Relaxed structures from a DFT study of an adlayer of BH on Mo(321)

They can include metastable forms and reference structures, such as a clean host or a free molecule. Learned potentials proposed many of the starting structures, and made any amorphous part.

A slab (B9H9Mo66), relaxed in rev-vdW-DF2 with the first 30 atoms held:
84
Lattice="9.9571 0 0 -1.9914 11.1768 0 0 0 25" pbc="T T F"
Mo 0 0 6
Mo 7.966 1.863 6
Mo 5.974 3.726 6
Mo 3.983 5.588 6
Mo 1.991 7.451 6
Mo 0 9.314 6
Mo 2.987 0.532 6.841
Mo 0.996 2.395 6.841
Mo 8.961 4.258 6.841
Mo 6.97 6.121 6.841
Mo 4.978 7.983 6.841
Mo 2.987 9.846 6.841
Mo 5.974 1.065 7.683
Mo 3.983 2.927 7.683
Mo 1.991 4.79 7.683
Mo 0 6.653 7.683
Mo 7.966 8.516 7.683
Mo 5.974 10.379 7.683
Mo 8.961 1.597 8.525
Mo 6.97 3.46 8.525
Mo 4.978 5.322 8.525
Mo 2.987 7.185 8.525
Mo 0.996 9.048 8.525
Mo -0.996 10.911 8.525
Mo 3.983 0.266 9.366
Mo 1.991 2.129 9.366
Mo 0 3.992 9.366
Mo 7.966 5.854 9.366
Mo 5.974 7.717 9.366
Mo 3.983 9.58 9.366
Mo 6.97 0.799 10.171
Mo 4.977 2.667 10.204
Mo 2.994 4.519 10.212
Mo 1.004 6.37 10.187
Mo -1.003 8.252 10.157
Mo 6.975 10.121 10.192
Mo 0.052 1.31 11.071
Mo 8.029 3.198 11.06
Mo 6.001 5.043 11.098
Mo 4.017 6.887 11.085
Mo 2.048 8.783 11.071
Mo 0.045 10.624 11.061
Mo 3.023 1.849 11.931
Mo 8.963 5.539 11.909
Mo 6.999 7.431 11.916
Mo 5.031 9.321 11.886
Mo 3.018 11.147 11.908
Mo 1.083 3.734 11.953
Mo -0.015 7.927 12.578
Mo 7.958 0.54 12.675
Mo 6.053 2.329 12.67
Mo 2.024 6.149 12.732
Mo 8.012 9.836 12.727
Mo 4.091 4.202 12.86
Mo 1.025 0.975 13.598
Mo 9.032 2.82 13.583
Mo 4.991 6.785 13.588
Mo 2.968 8.532 13.602
Mo 0.981 10.258 13.641
Mo 6.921 4.76 13.717
Mo 3.904 1.553 14.282
Mo -0.158 5.513 14.301
Mo 7.898 7.332 14.341
Mo 5.953 9.187 14.298
Mo 3.903 10.928 14.255
Mo 1.942 3.593 14.413
B 9.118 0.017 14.459
B 3.279 5.562 14.523
B -0.599 9.047 14.532
B 5.369 3.299 14.643
B 0.874 7.88 14.579
B 7.095 2.681 14.793
B 4.936 4.997 14.956
B 0.053 3.576 15.424
B 8.353 3.97 15.471
H 2.586 5.197 15.524
H 4.82 2.632 15.597
H 0.873 7.184 15.608
H -1.283 8.741 15.556
H 6.913 10.694 15.588
H 7.013 1.886 15.713
H 0.99 3.177 16.174
H 4.889 4.931 16.166
H 7.932 4.045 16.603

A slab (B12H12Mo66), relaxed in rev-vdW-DF2 with the first 30 atoms held:
90
Lattice="9.9571 0 0 -1.9914 11.1768 0 0 0 25" pbc="T T F"
Mo 0 0 6
Mo 7.966 1.863 6
Mo 5.974 3.726 6
Mo 3.983 5.588 6
Mo 1.991 7.451 6
Mo 0 9.314 6
Mo 2.987 0.532 6.841
Mo 0.996 2.395 6.841
Mo 8.961 4.258 6.841
Mo 6.97 6.121 6.841
Mo 4.978 7.983 6.841
Mo 2.987 9.846 6.841
Mo 5.974 1.065 7.683
Mo 3.983 2.927 7.683
Mo 1.991 4.79 7.683
Mo 0 6.653 7.683
Mo 7.966 8.516 7.683
Mo 5.974 10.379 7.683
Mo 8.961 1.597 8.525
Mo 6.97 3.46 8.525
Mo 4.978 5.322 8.525
Mo 2.987 7.185 8.525
Mo 0.996 9.048 8.525
Mo -0.996 10.911 8.525
Mo 3.983 0.266 9.366
Mo 1.991 2.129 9.366
Mo 0 3.992 9.366
Mo 7.966 5.854 9.366
Mo 5.974 7.717 9.366
Mo 3.983 9.58 9.366
Mo 6.963 0.799 10.188
Mo 4.986 2.648 10.197
Mo 2.981 4.525 10.188
Mo 1.003 6.373 10.197
Mo -1.002 8.25 10.188
Mo 6.978 10.099 10.197
Mo 0.051 1.336 11.045
Mo 6.026 5.062 11.045
Mo 2.042 8.787 11.045
Mo 7.998 3.17 11.068
Mo 4.016 6.895 11.068
Mo 0.033 10.621 11.068
Mo 3.037 1.842 11.92
Mo 1.002 3.72 11.913
Mo -0.946 5.568 11.92
Mo 6.976 7.446 11.912
Mo 5.029 9.293 11.919
Mo 2.993 11.171 11.913
Mo 8.02 0.475 12.624
Mo 4.038 4.201 12.624
Mo 0.054 7.926 12.624
Mo 6.064 2.387 12.788
Mo 2.081 6.113 12.788
Mo 8.056 9.838 12.787
Mo 1.043 1.001 13.516
Mo 7.018 4.727 13.516
Mo 3.034 8.453 13.516
Mo 8.944 2.823 13.736
Mo 4.961 6.549 13.737
Mo 0.978 10.274 13.736
Mo 1.784 3.566 14.337
Mo 7.756 7.293 14.337
Mo 3.775 11.017 14.337
Mo 3.932 1.808 14.397
Mo -0.052 5.534 14.399
Mo 5.923 9.26 14.397
B 7.356 1.446 14.551
B 3.373 5.172 14.551
B -0.61 8.897 14.551
B 9.057 0.542 14.653
B 5.074 4.268 14.654
B 1.091 7.994 14.653
B 2.044 1.538 15.409
B 8.018 5.266 15.409
B 4.035 8.988 15.409
B 0.349 1.836 15.491
H 4.889 3.371 15.542
B 6.322 5.563 15.491
H 0.905 7.097 15.542
B 2.34 9.287 15.49
H 6.88 10.822 15.541
H 6.769 1.064 15.605
H 2.786 4.789 15.605
H -1.198 8.516 15.605
H 2.999 1.285 16.187
H 8.972 5.011 16.188
H 4.99 8.736 16.187
H -0.062 1.904 16.622
H 5.911 5.629 16.622
H 1.929 9.356 16.621

A slab (B12H12Mo66), relaxed in rev-vdW-DF2 with the first 30 atoms held:
90
Lattice="9.9571 0 0 -1.9914 11.1768 0 0 0 25" pbc="T T F"
Mo 0 0 6
Mo 7.966 1.863 6
Mo 5.974 3.726 6
Mo 3.983 5.588 6
Mo 1.991 7.451 6
Mo 0 9.314 6
Mo 2.987 0.532 6.841
Mo 0.996 2.395 6.841
Mo 8.961 4.258 6.841
Mo 6.97 6.121 6.841
Mo 4.978 7.983 6.841
Mo 2.987 9.846 6.841
Mo 5.974 1.065 7.683
Mo 3.983 2.927 7.683
Mo 1.991 4.79 7.683
Mo 0 6.653 7.683
Mo 7.966 8.516 7.683
Mo 5.974 10.379 7.683
Mo 8.961 1.597 8.525
Mo 6.97 3.46 8.525
Mo 4.978 5.322 8.525
Mo 2.987 7.185 8.525
Mo 0.996 9.048 8.525
Mo -0.996 10.911 8.525
Mo 3.983 0.266 9.366
Mo 1.991 2.129 9.366
Mo 0 3.992 9.366
Mo 7.966 5.854 9.366
Mo 5.974 7.717 9.366
Mo 3.983 9.58 9.366
Mo 6.963 0.799 10.188
Mo 4.986 2.648 10.197
Mo 2.981 4.524 10.188
Mo 1.003 6.374 10.197
Mo -1.002 8.25 10.188
Mo 6.978 10.099 10.197
Mo 0.051 1.336 11.045
Mo 6.025 5.061 11.045
Mo 2.042 8.787 11.045
Mo 7.999 3.169 11.068
Mo 4.016 6.895 11.068
Mo 0.033 10.62 11.068
Mo 3.038 1.842 11.919
Mo 1.002 3.72 11.913
Mo -0.945 5.567 11.919
Mo 6.976 7.446 11.913
Mo 5.029 9.293 11.918
Mo 2.993 11.172 11.913
Mo 8.021 0.474 12.625
Mo 4.038 4.201 12.625
Mo 0.054 7.926 12.625
Mo 6.065 2.387 12.787
Mo 2.082 6.113 12.787
Mo 8.056 9.838 12.787
Mo 1.044 1.001 13.516
Mo 7.017 4.726 13.516
Mo 3.034 8.453 13.516
Mo 8.943 2.823 13.736
Mo 4.96 6.55 13.736
Mo 0.977 10.274 13.736
Mo 1.783 3.567 14.336
Mo 7.757 7.291 14.336
Mo 3.774 11.018 14.336
Mo 3.933 1.809 14.398
Mo -0.052 5.533 14.398
Mo 5.924 9.259 14.397
B 7.356 1.444 14.551
B 3.373 5.172 14.551
B -0.61 8.896 14.551
B 9.058 0.541 14.655
B 5.075 4.268 14.655
B 1.092 7.992 14.654
B 2.044 1.537 15.407
B 8.017 5.261 15.408
B 4.035 8.987 15.407
B 0.347 1.835 15.489
H 4.888 3.37 15.541
B 6.32 5.561 15.49
H 0.906 7.095 15.541
B 2.339 9.287 15.49
H 6.881 10.82 15.541
H 6.766 1.064 15.604
H 2.783 4.791 15.604
H -1.199 8.515 15.605
H 2.998 1.292 16.188
H 8.97 5.012 16.189
H 4.99 8.74 16.187
H -0.06 1.905 16.622
H 5.914 5.631 16.622
H 1.932 9.357 16.622

A slab (B12H12Mo66), relaxed in rev-vdW-DF2 with the first 30 atoms held:
90
Lattice="9.9571 0 0 -1.9914 11.1768 0 0 0 25" pbc="T T F"
Mo 0 0 6
Mo 7.966 1.863 6
Mo 5.974 3.726 6
Mo 3.983 5.588 6
Mo 1.991 7.451 6
Mo 0 9.314 6
Mo 2.987 0.532 6.841
Mo 0.996 2.395 6.841
Mo 8.961 4.258 6.841
Mo 6.97 6.121 6.841
Mo 4.978 7.983 6.841
Mo 2.987 9.846 6.841
Mo 5.974 1.065 7.683
Mo 3.983 2.927 7.683
Mo 1.991 4.79 7.683
Mo 0 6.653 7.683
Mo 7.966 8.516 7.683
Mo 5.974 10.379 7.683
Mo 8.961 1.597 8.525
Mo 6.97 3.46 8.525
Mo 4.978 5.322 8.525
Mo 2.987 7.185 8.525
Mo 0.996 9.048 8.525
Mo -0.996 10.911 8.525
Mo 3.983 0.266 9.366
Mo 1.991 2.129 9.366
Mo 0 3.992 9.366
Mo 7.966 5.854 9.366
Mo 5.974 7.717 9.366
Mo 3.983 9.58 9.366
Mo 6.969 0.793 10.179
Mo 4.983 2.673 10.188
Mo 3.001 4.524 10.233
Mo 1 6.372 10.187
Mo -1.005 8.251 10.177
Mo 6.963 10.116 10.191
Mo 4.035 6.886 11.04
Mo 2.015 8.775 11.013
Mo 0.019 1.313 11.059
Mo 8.033 3.203 11.09
Mo 6.024 5.055 11.111
Mo 0.009 10.648 11.062
Mo 2.982 1.825 11.883
Mo 1.057 3.726 11.931
Mo -0.948 5.584 11.926
Mo 7.018 7.428 11.933
Mo 5.057 9.341 11.882
Mo 2.958 11.13 11.927
Mo 5.995 2.28 12.608
Mo 0.027 7.974 12.632
Mo 2.032 6.115 12.749
Mo 8.049 9.815 12.736
Mo 7.986 0.554 12.755
Mo 4.107 4.189 12.834
Mo 3.007 8.428 13.453
Mo 0.969 1.096 13.626
Mo 8.993 2.921 13.579
Mo 4.959 6.735 13.614
Mo 6.978 4.614 13.746
Mo 0.92 10.195 13.828
Mo 3.826 1.636 14.299
Mo -0.025 5.471 14.273
Mo 5.935 9.219 14.337
Mo 3.726 10.895 14.333
Mo 1.961 3.562 14.353
Mo 7.979 7.297 14.351
B 7.266 11.09 14.541
B 6.998 2.285 14.588
B 5.395 3.257 14.628
B 3.342 5.408 14.576
B 1.138 7.771 14.563
B -1.111 10.355 14.941
B 5.122 5.004 15.151
B 6.4 6.181 15.209
B 4.04 8.827 15.341
B 2.186 0.473 15.5
H 0.858 6.985 15.52
B 2.304 9.197 15.505
H 6.523 10.73 15.512
H 4.816 2.654 15.602
H 2.627 5.079 15.574
H 7.132 1.754 15.676
B 1.88 11.021 15.743
H -1.258 9.717 15.962
H 7.079 6.743 16.112
H 4.917 8.566 16.18
H 4.871 4.846 16.326
H 1.765 0.682 16.609
H 2.116 8.799 16.635
H 4.186 0.015 16.898

A slab (B12H12Mo66), relaxed in rev-vdW-DF2 with the first 30 atoms held:
90
Lattice="9.9571 0 0 -1.9914 11.1768 0 0 0 25" pbc="T T F"
Mo 0 0 6
Mo 7.966 1.863 6
Mo 5.974 3.726 6
Mo 3.983 5.588 6
Mo 1.991 7.451 6
Mo 0 9.314 6
Mo 2.987 0.532 6.841
Mo 0.996 2.395 6.841
Mo 8.961 4.258 6.841
Mo 6.97 6.121 6.841
Mo 4.978 7.983 6.841
Mo 2.987 9.846 6.841
Mo 5.974 1.065 7.683
Mo 3.983 2.927 7.683
Mo 1.991 4.79 7.683
Mo 0 6.653 7.683
Mo 7.966 8.516 7.683
Mo 5.974 10.379 7.683
Mo 8.961 1.597 8.525
Mo 6.97 3.46 8.525
Mo 4.978 5.322 8.525
Mo 2.987 7.185 8.525
Mo 0.996 9.048 8.525
Mo -0.996 10.911 8.525
Mo 3.983 0.266 9.366
Mo 1.991 2.129 9.366
Mo 0 3.992 9.366
Mo 7.966 5.854 9.366
Mo 5.974 7.717 9.366
Mo 3.983 9.58 9.366
Mo 6.96 0.798 10.165
Mo 4.994 2.646 10.193
Mo 2.978 4.523 10.165
Mo 1.011 6.371 10.193
Mo -1.005 8.249 10.165
Mo 6.985 10.097 10.193
Mo 0.063 1.342 11.055
Mo 8.009 3.178 11.069
Mo 6.037 5.067 11.055
Mo 4.026 6.904 11.069
Mo 2.054 8.793 11.055
Mo 0.043 10.629 11.069
Mo 5.018 0.003 11.946
Mo 3.015 1.819 11.928
Mo 1.035 3.729 11.946
Mo -0.968 5.544 11.928
Mo 7.01 7.454 11.946
Mo 5.007 9.27 11.928
Mo 7.991 0.461 12.544
Mo 4.008 4.187 12.544
Mo 0.025 7.912 12.544
Mo 6.092 2.385 12.769
Mo 2.109 6.11 12.769
Mo 8.083 9.836 12.769
Mo 1.1 1.024 13.662
Mo 9.017 2.753 13.715
Mo 7.075 4.75 13.662
Mo 5.034 6.479 13.715
Mo 3.092 8.475 13.662
Mo 1.051 10.204 13.715
Mo 3.997 1.885 14.345
Mo 0.014 5.611 14.345
Mo 5.988 9.336 14.345
Mo 1.837 3.597 14.442
Mo 7.811 7.323 14.442
Mo 3.828 11.049 14.442
B 8.961 0.385 14.493
B 7.448 1.458 14.523
B 4.978 4.111 14.493
B 3.465 5.184 14.523
B 0.995 7.837 14.494
B -0.518 8.91 14.523
B 2.47 0.603 15.348
B 8.445 4.327 15.348
B 4.462 8.053 15.348
H 4.934 3.362 15.513
H 0.951 7.088 15.513
H 6.926 10.813 15.513
H 6.853 1.121 15.59
B -0.031 3.721 15.57
H 2.87 4.846 15.59
B 5.943 7.447 15.57
H -1.113 8.572 15.59
B 1.96 11.173 15.57
H 1.28 0.712 15.709
H 7.255 4.438 15.71
H 3.272 8.164 15.71
H 0.897 3.263 16.275
H 6.87 6.988 16.276
H 2.886 10.714 16.276

A slab (B15H15Mo66), relaxed in rev-vdW-DF2 with the first 30 atoms held:
96
Lattice="9.9571 0 0 -1.9914 11.1768 0 0 0 25" pbc="T T F"
Mo 0 0 6
Mo 7.966 1.863 6
Mo 5.974 3.726 6
Mo 3.983 5.588 6
Mo 1.991 7.451 6
Mo 0 9.314 6
Mo 2.987 0.532 6.841
Mo 0.996 2.395 6.841
Mo 8.961 4.258 6.841
Mo 6.97 6.121 6.841
Mo 4.978 7.983 6.841
Mo 2.987 9.846 6.841
Mo 5.974 1.065 7.683
Mo 3.983 2.927 7.683
Mo 1.991 4.79 7.683
Mo 0 6.653 7.683
Mo 7.966 8.516 7.683
Mo 5.974 10.379 7.683
Mo 8.961 1.597 8.525
Mo 6.97 3.46 8.525
Mo 4.978 5.322 8.525
Mo 2.987 7.185 8.525
Mo 0.996 9.048 8.525
Mo -0.996 10.911 8.525
Mo 3.983 0.266 9.366
Mo 1.991 2.129 9.366
Mo 0 3.992 9.366
Mo 7.966 5.854 9.366
Mo 5.974 7.717 9.366
Mo 3.983 9.58 9.366
Mo 6.975 0.809 10.199
Mo 4.981 2.661 10.218
Mo 2.982 4.512 10.182
Mo 0.984 6.398 10.188
Mo -0.988 8.247 10.216
Mo 6.974 10.1 10.182
Mo 0.046 1.333 11.048
Mo 6.011 5.033 11.041
Mo 4.006 6.935 11.014
Mo 7.984 3.191 11.093
Mo 2.004 8.77 11.087
Mo 0.027 10.615 11.057
Mo 3.054 1.891 11.913
Mo 0.985 3.695 11.906
Mo -0.975 5.571 11.918
Mo 7.052 7.477 11.873
Mo 4.964 9.281 11.917
Mo 2.989 11.157 11.872
Mo 8.039 0.405 12.636
Mo 2.03 6.047 12.614
Mo 4.013 4.253 12.725
Mo 8.002 9.847 12.732
Mo 6.111 2.343 12.849
Mo 0.141 7.913 12.871
Mo 1.034 0.993 13.549
Mo 4.965 6.598 13.465
Mo 6.926 4.896 13.6
Mo 1.004 10.44 13.623
Mo 8.909 2.765 13.753
Mo 2.905 8.364 13.967
Mo 1.829 3.593 14.29
Mo 5.706 9.046 14.323
Mo 3.863 10.967 14.271
Mo 3.917 1.726 14.404
Mo -0.151 5.353 14.434
Mo 7.907 7.376 14.356
B 5.26 3.603 14.529
B -0.698 9.252 14.54
B 7.363 1.388 14.627
B 3.068 6.062 14.646
B 1.396 6.96 14.646
B 9.085 0.628 14.746
B 6.973 3.111 15.09
B 0.947 8.68 15.129
B 8.203 4.269 15.236
B 6.041 6.996 15.343
B 2.026 1.638 15.443
B 0.369 1.966 15.498
H 4.577 3.29 15.549
H 2.939 5.179 15.53
H -1.487 8.927 15.492
B 2.262 9.942 15.529
H 6.805 0.765 15.6
H 0.905 6.309 15.639
B 4.352 7.41 15.57
H 6.988 11.065 15.71
B 3.938 9.234 15.805
H 8.918 4.837 16.117
H 6.973 6.765 16.144
H 2.945 1.296 16.216
H 6.769 2.939 16.277
H 0.599 8.43 16.256
H -0.074 2.083 16.612
H 1.892 10.283 16.623
H 4.169 6.996 16.695
H 4.178 9.385 16.977

A slab (B15H15Mo66), relaxed in rev-vdW-DF2 with the first 30 atoms held:
96
Lattice="9.9571 0 0 -1.9914 11.1768 0 0 0 25" pbc="T T F"
Mo 0 0 6
Mo 7.966 1.863 6
Mo 5.974 3.726 6
Mo 3.983 5.588 6
Mo 1.991 7.451 6
Mo 0 9.314 6
Mo 2.987 0.532 6.841
Mo 0.996 2.395 6.841
Mo 8.961 4.258 6.841
Mo 6.97 6.121 6.841
Mo 4.978 7.983 6.841
Mo 2.987 9.846 6.841
Mo 5.974 1.065 7.683
Mo 3.983 2.927 7.683
Mo 1.991 4.79 7.683
Mo 0 6.653 7.683
Mo 7.966 8.516 7.683
Mo 5.974 10.379 7.683
Mo 8.961 1.597 8.525
Mo 6.97 3.46 8.525
Mo 4.978 5.322 8.525
Mo 2.987 7.185 8.525
Mo 0.996 9.048 8.525
Mo -0.996 10.911 8.525
Mo 3.983 0.266 9.366
Mo 1.991 2.129 9.366
Mo 0 3.992 9.366
Mo 7.966 5.854 9.366
Mo 5.974 7.717 9.366
Mo 3.983 9.58 9.366
Mo 6.969 0.792 10.186
Mo 4.971 2.668 10.195
Mo 2.998 4.513 10.2
Mo 0.995 6.391 10.19
Mo -0.982 8.242 10.219
Mo 6.968 10.104 10.195
Mo 0.014 1.32 11.04
Mo 6.014 5.047 11.043
Mo 4.036 6.942 11.025
Mo 7.985 3.196 11.1
Mo 2.025 8.772 11.088
Mo 0.025 10.613 11.061
Mo 3.021 1.875 11.891
Mo 0.991 3.684 11.926
Mo -0.964 5.554 11.91
Mo 7.074 7.469 11.899
Mo 5.004 9.3 11.931
Mo 2.972 11.135 11.866
Mo 2.086 6.047 12.601
Mo 7.956 0.508 12.706
Mo 5.976 2.376 12.665
Mo 8.021 9.855 12.742
Mo 4.049 4.268 12.798
Mo 0.187 7.886 12.86
Mo 0.98 1.022 13.518
Mo 5.041 6.613 13.465
Mo 0.986 10.438 13.624
Mo 8.833 2.745 13.731
Mo 6.979 4.845 13.659
Mo 2.967 8.375 13.948
Mo 1.923 3.532 14.28
Mo -0.026 5.298 14.338
Mo 3.86 10.985 14.257
Mo 3.872 1.71 14.396
Mo 7.95 7.356 14.364
Mo 5.805 9.184 14.38
B -0.655 9.173 14.529
B 9.182 0.148 14.621
B 3.136 6.049 14.628
B 1.465 6.94 14.632
B 5.602 3.265 14.729
B 6.769 1.766 14.751
B 1.008 8.648 15.11
B 7.186 3.264 15.317
B 6.086 7.065 15.341
B 1.97 1.423 15.433
B 8.374 4.319 15.419
H 3.052 5.202 15.544
H -1.398 8.835 15.512
B 2.289 9.925 15.511
B 0.256 1.404 15.552
H 4.668 3.124 15.573
H 0.93 6.288 15.603
B 4.426 7.482 15.559
H 6.778 10.599 15.579
H 6.569 0.877 15.656
B 3.972 9.266 15.805
H -0.662 4.86 16.103
H 7.024 6.824 16.141
H 2.906 1.187 16.219
H 0.663 8.393 16.238
H 7.652 3.732 16.46
H -0.219 1.62 16.634
H 1.912 10.29 16.593
H 4.221 7.053 16.677
H 4.166 9.426 16.983

A slab (B15H15Mo66), relaxed in rev-vdW-DF2 with the first 30 atoms held:
96
Lattice="9.9571 0 0 -1.9914 11.1768 0 0 0 25" pbc="T T F"
Mo 0 0 6
Mo 7.966 1.863 6
Mo 5.974 3.726 6
Mo 3.983 5.588 6
Mo 1.991 7.451 6
Mo 0 9.314 6
Mo 2.987 0.532 6.841
Mo 0.996 2.395 6.841
Mo 8.961 4.258 6.841
Mo 6.97 6.121 6.841
Mo 4.978 7.983 6.841
Mo 2.987 9.846 6.841
Mo 5.974 1.065 7.683
Mo 3.983 2.927 7.683
Mo 1.991 4.79 7.683
Mo 0 6.653 7.683
Mo 7.966 8.516 7.683
Mo 5.974 10.379 7.683
Mo 8.961 1.597 8.525
Mo 6.97 3.46 8.525
Mo 4.978 5.322 8.525
Mo 2.987 7.185 8.525
Mo 0.996 9.048 8.525
Mo -0.996 10.911 8.525
Mo 3.983 0.266 9.366
Mo 1.991 2.129 9.366
Mo 0 3.992 9.366
Mo 7.966 5.854 9.366
Mo 5.974 7.717 9.366
Mo 3.983 9.58 9.366
Mo 6.972 0.8 10.193
Mo 4.971 2.663 10.2
Mo 2.994 4.499 10.223
Mo 1.002 6.363 10.173
Mo -1.004 8.246 10.154
Mo 6.958 10.129 10.181
Mo 4.039 6.879 11.031
Mo 2.033 8.762 10.996
Mo 0.025 10.664 11.045
Mo 0.011 1.327 11.079
Mo 8.012 3.208 11.091
Mo 6.019 5.043 11.105
Mo 1.031 3.722 11.925
Mo -0.964 5.597 11.926
Mo 7.013 7.412 11.911
Mo 5.039 9.341 11.887
Mo 2.994 11.117 11.923
Mo 2.968 1.824 11.959
Mo 5.987 2.278 12.65
Mo 0.051 7.96 12.589
Mo 8.028 9.843 12.615
Mo 2.049 6.122 12.696
Mo 8.011 0.562 12.816
Mo 4.135 4.197 12.837
Mo 3.051 8.369 13.472
Mo 8.966 2.964 13.601
Mo 5.05 6.74 13.647
Mo 0.992 10.193 13.648
Mo 6.953 4.673 13.818
Mo 0.932 1.037 13.863
Mo 1.978 3.711 14.333
Mo 7.997 7.521 14.303
Mo 5.922 9.171 14.324
Mo 3.692 1.647 14.416
Mo -0.079 5.526 14.394
Mo 3.788 10.852 14.386
B 3.341 5.512 14.543
B 1.151 7.711 14.514
B 6.955 2.214 14.602
B 5.38 3.214 14.644
B 7.274 10.925 14.566
B -1.085 10.014 14.731
B 5.021 4.969 15.094
B 0.33 2.691 15.416
B 4.029 8.713 15.43
H 2.571 5.198 15.52
B 8.038 5.632 15.487
B 6.442 6.215 15.509
H 0.881 6.938 15.496
B 2.254 9.089 15.455
B 1.874 10.829 15.548
B 2.183 0.122 15.599
H 4.785 2.672 15.641
H -1.227 9.118 15.614
H 6.645 10.522 15.598
H 7.127 1.702 15.695
B 1.85 1.941 15.81
H 4.786 0.313 16.11
H 9.388 2.768 16.22
H 4.684 4.751 16.229
H 8.985 5.289 16.239
H 4.442 8.368 16.512
H 6.069 6.474 16.629
H 1.938 8.793 16.59
H 0.007 10.886 16.728
H 1.959 2.004 17.015

A slab (B15H15Mo66), relaxed in rev-vdW-DF2 with the first 30 atoms held:
96
Lattice="9.9571 0 0 -1.9914 11.1768 0 0 0 25" pbc="T T F"
Mo 0 0 6
Mo 7.966 1.863 6
Mo 5.974 3.726 6
Mo 3.983 5.588 6
Mo 1.991 7.451 6
Mo 0 9.314 6
Mo 2.987 0.532 6.841
Mo 0.996 2.395 6.841
Mo 8.961 4.258 6.841
Mo 6.97 6.121 6.841
Mo 4.978 7.983 6.841
Mo 2.987 9.846 6.841
Mo 5.974 1.065 7.683
Mo 3.983 2.927 7.683
Mo 1.991 4.79 7.683
Mo 0 6.653 7.683
Mo 7.966 8.516 7.683
Mo 5.974 10.379 7.683
Mo 8.961 1.597 8.525
Mo 6.97 3.46 8.525
Mo 4.978 5.322 8.525
Mo 2.987 7.185 8.525
Mo 0.996 9.048 8.525
Mo -0.996 10.911 8.525
Mo 3.983 0.266 9.366
Mo 1.991 2.129 9.366
Mo 0 3.992 9.366
Mo 7.966 5.854 9.366
Mo 5.974 7.717 9.366
Mo 3.983 9.58 9.366
Mo 6.978 0.799 10.193
Mo 4.967 2.663 10.196
Mo 3.001 4.508 10.245
Mo 1.002 6.37 10.192
Mo -1.011 8.244 10.155
Mo 6.965 10.131 10.186
Mo 8.012 3.197 11.037
Mo 4.042 6.87 11.028
Mo 2.031 8.768 10.985
Mo 0.019 1.324 11.089
Mo 6.019 5.04 11.118
Mo 0.025 10.664 11.052
Mo 1.043 3.728 11.934
Mo -0.982 5.601 11.917
Mo 7.005 7.42 11.929
Mo 5.043 9.339 11.865
Mo 3 11.135 11.913
Mo 2.961 1.841 11.956
Mo 6.019 2.259 12.629
Mo 0.015 7.987 12.6
Mo 8.023 9.792 12.645
Mo 8.037 0.532 12.827
Mo 2.036 6.118 12.764
Mo 4.133 4.145 12.887
Mo 3.052 8.405 13.404
Mo 8.999 2.974 13.564
Mo 4.963 6.703 13.606
Mo 1.014 10.205 13.64
Mo 6.989 4.602 13.728
Mo 0.938 1.003 13.875
Mo 5.881 9.158 14.339
Mo 3.73 1.622 14.367
Mo 1.825 3.698 14.436
Mo -0.098 5.799 14.387
Mo 3.834 10.919 14.369
Mo 7.878 7.469 14.458
B 1.194 7.824 14.504
B 7.021 2.179 14.582
B 5.408 3.192 14.639
B 3.331 5.377 14.581
B 7.321 10.861 14.576
B -1.021 9.985 14.735
B 5.136 4.948 15.133
B 6.41 6.136 15.208
B 4.018 8.759 15.332
B -0.19 3.974 15.428
H 0.799 7.109 15.502
B 2.306 9.071 15.45
B 1.931 10.838 15.547
B 2.238 0.081 15.588
B 0.203 2.37 15.6
H 4.822 2.629 15.625
H 2.663 5.103 15.625
H -1.189 9.066 15.598
H 6.692 10.454 15.603
H 7.126 1.68 15.694
B 1.918 1.871 15.791
H -0.551 4.967 16.127
H 7.049 6.702 16.144
H 4.846 0.236 16.18
H 4.894 8.495 16.169
H 4.859 4.79 16.301
H -0.291 1.982 16.638
H 2.041 8.786 16.602
H 0.065 10.877 16.729
H 2.129 2.015 16.973
